Relaxed surfaces of TiZr3N4 (Cmmm)

Miller indices refer to the conventional cell with roughly a = 6.4 Å, b = 9.0 Å, c = 3.2 Å. A slab's termination, or an adsorbate's site, needn't be the most stable one. Unless it was free, the lattice is the bulk crystal's, which may come from another functional.

A (201) slab (20 N, 5 Ti and 15 Zr atoms), relaxed in r2SCAN:
40
Lattice="6.376 0 0 0.0077 6.376 0 0 0 24.1161" pbc="T T F"
N 4.758 1.628 7.488
N 1.634 4.756 7.488
N 4.765 4.759 7.49
Zr 3.19 0.01 7.631
N 1.631 1.629 7.553
Zr 0.014 3.19 7.631
Zr 0.009 0.009 7.659
Ti 3.187 3.183 7.761
N 0.038 0.037 9.844
N 3.155 0.041 9.785
Ti 1.6 1.598 9.806
Zr 4.788 1.597 9.807
N 0.044 3.154 9.785
N 3.157 3.153 9.793
Zr 1.603 4.786 9.807
Zr 4.788 4.782 9.812
N 1.558 1.556 12.006
Ti 0 0 12.058
Zr 3.188 0 12.058
N 4.823 1.555 12.058
Zr 0.004 3.188 12.058
Zr 3.192 3.188 12.058
N 1.561 4.821 12.058
N 4.826 4.82 12.11
Zr 1.596 1.594 14.304
Zr 4.781 1.59 14.309
N 3.227 3.223 14.323
N 6.339 3.222 14.331
Zr 1.596 4.779 14.309
Ti 4.784 4.778 14.31
N 3.229 6.335 14.331
N 6.346 6.339 14.272
Ti 3.197 3.193 16.355
Zr 6.37 3.186 16.485
Zr 3.194 6.366 16.485
Zr 6.375 6.367 16.457
N 1.619 1.617 16.626
N 4.75 1.62 16.628
N 1.626 4.748 16.628
N 4.753 4.747 16.563

A (010) slab (12 N, 3 Ti and 9 Zr atoms), relaxed in r2SCAN with the first 8 atoms held:
24
Lattice="3.1939 0 0 0 6.3719 0 0 0 26.3127" pbc="T T F"
N 0 3.186 12.006
N 0 0 12.102
Zr 1.597 1.593 12.054
Zr 1.597 4.779 12.054
Ti 0 0 14.307
N 1.597 1.527 14.307
Zr 0 3.186 14.307
N 1.597 4.845 14.307
N 0 0 7.478
N 0 3.186 7.523
Zr 1.597 1.606 7.665
Zr 1.597 4.766 7.665
Zr 0 0 9.832
N 1.597 1.664 9.784
Ti 0 3.186 9.836
N 1.597 4.708 9.784
Zr 1.597 1.594 16.536
Zr 1.597 4.778 16.536
N 0 0 16.564
N 0 3.186 16.594
Ti 0 3.186 18.617
Zr 0 0 18.741
N 1.597 1.644 18.845
N 1.597 4.728 18.845
